Relaxed crystal structures

NdNi2Bi2 (P4/nmm), relaxed in r2SCAN:
{"group": "P4/nmm", "origin": 2, "cell": {"a": 4.619, "c": 10.117}, "sites": [["Nd", "2c", 0.25, 0.25, 0.2309], ["Ni", "2a", 0.75, 0.25, 0], ["Ni", "2c", 0.25, 0.25, 0.6249], ["Bi", "2b", 0.75, 0.25, 0.5], ["Bi", "2c", 0.25, 0.25, 0.8755]]}

Cs2ZrBi2 (Ibam), relaxed in r2SCAN:
{"group": "Ibam", "cell": {"a": 8.432, "b": 15.864, "c": 7.489}, "sites": [["Cs", "8j", 0.1534, 0.3494, 0], ["Zr", "4a", 0, 0, 0.25], ["Bi", "8j", 0.1821, 0.1, 0]]}

CaLa2Bi2 (P4/mbm), relaxed in r2SCAN:
{"group": "P4/mbm", "cell": {"a": 8.733, "c": 4.496}, "sites": [["Ca", "2a", 0, 0, 0], ["La", "4h", 0.1528, 0.6528, 0.5], ["Bi", "4g", 0.3472, 0.8472, 0]]}

CaPb2Bi2 (Cmcm), relaxed in r2SCAN:
{"group": "Cmcm", "cell": {"a": 4.756, "b": 27.765, "c": 4.765}, "sites": [["Ca", "4c", 0, 0.1604, 0.25], ["Pb", "4c", 0, 0.5528, 0.25], ["Pb", "4c", 0, 0.9516, 0.25], ["Bi", "4c", 0, 0.3655, 0.25], ["Bi", "4c", 0, 0.7495, 0.25]]}

LaMg2Bi2 (P-3m1), relaxed in r2SCAN:
{"group": "P-3m1", "cell": {"a": 4.818, "c": 7.696}, "sites": [["La", "1a", 0, 0, 0], ["Mg", "2d", "1/3", "2/3", 0.3618], ["Bi", "2d", "1/3", "2/3", 0.7474]]}

SrPd2Bi2 (P21/m), relaxed in r2SCAN:
{"group": "P2_1/m", "cell": {"a": 4.929, "b": 4.797, "c": 10.82, "beta": 91.93}, "sites": [["Sr", "2e", 0.2392, 0.25, 0.2373], ["Pd", "2e", 0.2543, 0.25, 0.6288], ["Pd", "2e", 0.8107, 0.25, 0.0001], ["Bi", "2e", 0.2915, 0.25, 0.8797], ["Bi", "2e", 0.7486, 0.25, 0.504]]}

CaLa2Bi2 (Pnma), no spin, relaxed in r2SCAN:
{"group": "Pnma", "cell": {"a": 12.472, "b": 4.642, "c": 12.671}, "sites": [["La", "4c", 0.0464, 0.25, 0.1429], ["La", "4c", 0.3654, 0.25, 0.0578], ["Ca", "4c", 0.2222, 0.25, 0.7972], ["Bi", "4c", 0.3194, 0.25, 0.4986], ["Bi", "4c", 0.4882, 0.25, 0.8257]]}
